Relaxed point defects in V2N (P-31m)

Each is one defect in a periodic cell, named by the atoms that it adds and removes. Nearby atoms may have rearranged, and its site needn't be the most stable one. Unless it was free, the lattice is the bulk crystal's, which may come from another functional.

Ir in place of one V atom (IrN24V47), relaxed in PBEsol:
72
Lattice="-9.6974 0 0 4.8487 -8.3982 0 -2.4244 4.1991 8.9845" pbc="T T T"
N -2.426 -4.2 0.007
N 2.423 -4.199 0.007
N -4.866 0.001 0.017
V -0.816 -6.98 1.132
V 4.043 -7.008 1.105
V -3.222 -5.63 1.099
V 1.615 -5.608 1.11
V -5.642 -4.211 1.108
V -0.791 -4.187 1.107
V -8.071 -2.767 1.099
V -3.234 -2.79 1.109
V -5.664 -1.417 1.131
V -0.805 -1.391 1.107
Ir -8.123 0.001 1.076
V -3.227 -0.001 1.099
N 2.43 -7.001 2.235
N -4.836 -5.609 2.241
N 0.012 -5.591 2.245
N -4.837 -2.807 2.245
N 0.013 -2.789 2.242
N -2.419 -1.398 2.235
N -2.404 -6.94 2.303
N -7.252 -1.457 2.303
V -6.451 -5.613 3.378
V -1.559 -5.575 3.418
V -4.036 -4.205 3.377
V 0.816 -4.192 3.377
V -6.41 -2.822 3.416
V -1.601 -2.786 3.379
V -8.871 -1.417 3.402
V -4.026 -1.41 3.382
V -6.454 0 3.381
V -1.624 0 3.375
V -8.871 1.42 3.402
V -4.025 1.408 3.382
N -2.422 -4.187 4.5
N 2.428 -4.211 4.5
N -4.844 -0.002 4.492
N -0.002 0.002 4.492
V -3.24 -5.602 5.607
V 1.605 -5.612 5.602
V -5.649 -4.203 5.607
V -0.802 -4.196 5.605
V -3.24 -2.785 5.602
V 1.606 -2.799 5.607
V -5.669 -1.414 5.598
V -0.818 -1.402 5.598
V -8.076 -0.003 5.611
V -3.228 0.003 5.604
V -5.673 1.407 5.593
V -0.815 1.408 5.604
N -4.849 -2.794 6.733
N -0.015 -2.788 6.73
N -7.28 -1.399 6.738
N -2.428 -1.394 6.736
N -7.277 1.397 6.737
N -2.432 1.397 6.737
N -9.697 2.792 6.736
N -4.864 2.79 6.727
V -4.027 -4.198 7.841
V 0.725 -4.2 7.851
V -6.469 -2.789 7.861
V -1.628 -2.785 7.878
V -4.042 -1.397 7.869
V 0.805 -1.406 7.871
V -6.481 0.003 7.881
V -1.63 -0.003 7.88
V -8.889 1.399 7.871
V -4.045 1.405 7.869
V -6.477 2.786 7.877
V -1.621 2.788 7.862
N 2.361 -4.2 8.921
